Relaxed surfaces of LiBiO2 (P4/nmm)

Miller indices refer to the conventional cell with roughly a = 3.4 Å, c = 9.3 Å. A slab's termination, or an adsorbate's site, needn't be the most stable one. Unless it was free, the lattice is the bulk crystal's, which may come from another functional.

A (001) slab (4 Bi, 4 Li and 8 O atoms), relaxed in r2SCAN+rVV10 with the first 6 atoms held:
16
Lattice="3.3983 0 0 0 3.3983 0 0 0 29.4686" pbc="T T F"
O 2.549 2.549 11.014
O 0.85 0.85 13.036
Bi 2.549 2.549 13.019
Bi 0.85 0.85 16.449
O 2.549 2.549 16.432
O 0.85 0.85 18.454
Bi 0.85 0.85 7.187
O 2.549 2.549 7.195
O 0.85 0.85 9.205
Li 2.549 0.85 10.106
Li 0.85 2.549 10.106
Li 2.549 0.85 19.362
Li 0.85 2.549 19.362
O 2.549 2.549 20.264
O 0.85 0.85 22.274
Bi 2.549 2.549 22.282

A (001) slab (6 Bi, 6 Li and 12 O atoms), relaxed in r2SCAN+rVV10 with the first 8 atoms held:
24
Lattice="3.3983 0 0 0 3.3983 0 0 0 38.671" pbc="T T F"
Bi 0.85 0.85 16.449
O 2.549 2.549 16.432
O 0.85 0.85 18.454
Li 2.549 0.85 19.336
Li 0.85 2.549 19.336
O 2.549 2.549 20.217
O 0.85 0.85 22.239
Bi 2.549 2.549 22.222
Bi 0.85 0.85 7.061
O 2.549 2.549 7.07
O 0.85 0.85 9.079
Li 2.549 0.85 9.98
Li 0.85 2.549 9.98
O 2.549 2.549 10.884
O 0.85 0.85 12.932
Bi 2.549 2.549 12.909
O 2.549 2.549 25.739
Bi 0.85 0.85 25.762
O 0.85 0.85 27.787
Li 2.549 0.85 28.691
Li 0.85 2.549 28.691
O 2.549 2.549 29.592
O 0.85 0.85 31.601
Bi 2.549 2.549 31.61

A (001) slab (4 Bi, 4 Li and 8 O atoms), relaxed in r2SCAN+rVV10 with the first 6 atoms held:
16
Lattice="3.4312 0 0 0 3.4312 0 0 0 29.6339" pbc="T T F"
O 2.573 2.573 11.046
O 0.858 0.858 13.082
Bi 2.573 2.573 13.069
Bi 0.858 0.858 16.565
O 2.573 2.573 16.552
O 0.858 0.858 18.588
Bi 0.858 0.858 7.25
O 2.573 2.573 7.254
O 0.858 0.858 9.267
Li 2.573 0.858 10.155
Li 0.858 2.573 10.155
Li 2.573 0.858 19.479
Li 0.858 2.573 19.479
O 2.573 2.573 20.366
O 0.858 0.858 22.38
Bi 2.573 2.573 22.383

A (001) slab (6 Bi, 6 Li and 12 O atoms), relaxed in r2SCAN+rVV10 with the first 8 atoms held:
24
Lattice="3.4312 0 0 0 3.4312 0 0 0 38.9562" pbc="T T F"
Bi 0.858 0.858 16.565
O 2.573 2.573 16.552
O 0.858 0.858 18.588
Li 2.573 0.858 19.478
Li 0.858 2.573 19.478
O 2.573 2.573 20.368
O 0.858 0.858 22.404
Bi 2.573 2.573 22.391
Bi 0.858 0.858 7.247
O 2.573 2.573 7.252
O 0.858 0.858 9.265
Li 2.573 0.858 10.153
Li 0.858 2.573 10.153
O 2.573 2.573 11.045
O 0.858 0.858 13.099
Bi 2.573 2.573 13.07
Bi 0.858 0.858 25.886
O 2.573 2.573 25.857
O 0.858 0.858 27.912
Li 2.573 0.858 28.803
Li 0.858 2.573 28.803
O 2.573 2.573 29.691
O 0.858 0.858 31.705
Bi 2.573 2.573 31.709
